Relaxed crystal structures

Cs2NaSbF6 (R3m), relaxed in r2SCAN:
{"group": "R3m", "cell": {"a": 6.959, "c": 20.829}, "sites": [["Cs", "3a", 0, 0, 0.252], ["Cs", "3a", 0, 0, 0.7164], ["Na", "3a", 0, 0, 0.4194], ["Sb", "3a", 0, 0, 0.0624], ["F", "9b", -0.1283, 0.1283, 0.1266], ["F", "9b", 0.1838, -0.1838, 0.0303]]}

Cs2KSbF6 (R3m), relaxed in r2SCAN:
{"group": "R3m", "cell": {"a": 6.786, "c": 15.922}, "sites": [["Cs", "3a", 0, 0, 0.25], ["Cs", "3a", 0, 0, 0.7466], ["K", "3a", 0, 0, 0.4942], ["Sb", "3a", 0, 0, -0.0062], ["F", "9b", 0.1369, -0.1369, 0.0785], ["F", "9b", -0.1764, 0.1764, -0.0644]]}

Cs2SrPbF6 (R-3), relaxed in r2SCAN:
{"group": "R-3", "cell": {"a": 6.801, "c": 16.382}, "sites": [["Cs", "6c", 0, 0, 0.2499], ["Sr", "3a", 0, 0, 0], ["Pb", "3b", 0, 0, 0.5], ["F", "18f", 0.0036, 0.4519, 0.7495]]}

CsPbClF2 (P4mm), relaxed in PBEsol:
{"group": "P4mm", "cell": {"a": 4.791, "c": 5.902}, "sites": [["Cs", "1b", 0.5, 0.5, 0.4], ["Pb", "1a", 0, 0, 0.021], ["Cl", "1a", 0, 0, 0.5193], ["F", "2c", 0.5, 0, 0.0817]]}

CsPbBrF2 (P4mm), relaxed in r2SCAN:
{"group": "P4mm", "cell": {"a": 4.839, "c": 6.354}, "sites": [["Cs", "1b", 0.5, 0.5, 0.37], ["Pb", "1a", 0, 0, 0.0188], ["Br", "1a", 0, 0, 0.5456], ["F", "2c", 0.5, 0, 0.0789]]}

Cs2Pb2ClF5 (P4mm), relaxed in r2SCAN:
{"group": "P4mm", "cell": {"a": 4.809, "c": 11.021}, "sites": [["Cs", "1b", 0.5, 0.5, 0.21], ["Cs", "1b", 0.5, 0.5, 0.7863], ["Pb", "1a", 0, 0, 0.0028], ["Pb", "1a", 0, 0, 0.578], ["Cl", "1a", 0, 0, 0.2783], ["F", "1a", 0, 0, 0.7876], ["F", "2c", 0.5, 0, 0.0111], ["F", "2c", 0.5, 0, 0.6173]]}

Cs4Pb4Cl3F9 (P4mm), relaxed in PBEsol:
{"group": "P4mm", "cell": {"a": 4.792, "c": 22.668}, "sites": [["Pb", "1a", 0, 0, 0], ["F", "2c", 0.5, 0, 0.0074], ["Cs", "1b", 0.5, 0.5, 0.1003], ["Cl", "1a", 0, 0, 0.133], ["Pb", "1a", 0, 0, 0.2671], ["F", "2c", 0.5, 0, 0.2819], ["Cs", "1b", 0.5, 0.5, 0.3657], ["Cl", "1a", 0, 0, 0.3941], ["Pb", "1a", 0, 0, 0.5281], ["F", "2c", 0.5, 0, 0.5428], ["Cs", "1b", 0.5, 0.5, 0.6255], ["Cl", "1a", 0, 0, 0.6551], ["Pb", "1a", 0, 0, 0.7927], ["F", "2c", 0.5, 0, 0.8114], ["Cs", "1b", 0.5, 0.5, 0.8914], ["F", "1a", 0, 0, 0.8962]]}

Cs4Pb4Cl3F9 (P4mm), relaxed in r2SCAN:
{"group": "P4mm", "cell": {"a": 4.817, "c": 22.973}, "sites": [["Pb", "1a", 0, 0, 0], ["F", "2c", 0.5, 0, 0.0047], ["Cs", "1b", 0.5, 0.5, 0.1002], ["Cl", "1a", 0, 0, 0.1335], ["Pb", "1a", 0, 0, 0.2696], ["F", "2c", 0.5, 0, 0.2845], ["Cs", "1b", 0.5, 0.5, 0.3687], ["Cl", "1a", 0, 0, 0.3951], ["Pb", "1a", 0, 0, 0.5305], ["F", "2c", 0.5, 0, 0.5449], ["Cs", "1b", 0.5, 0.5, 0.6281], ["Cl", "1a", 0, 0, 0.656], ["Pb", "1a", 0, 0, 0.7964], ["F", "2c", 0.5, 0, 0.8156], ["Cs", "1b", 0.5, 0.5, 0.8959], ["F", "1a", 0, 0, 0.8979]]}
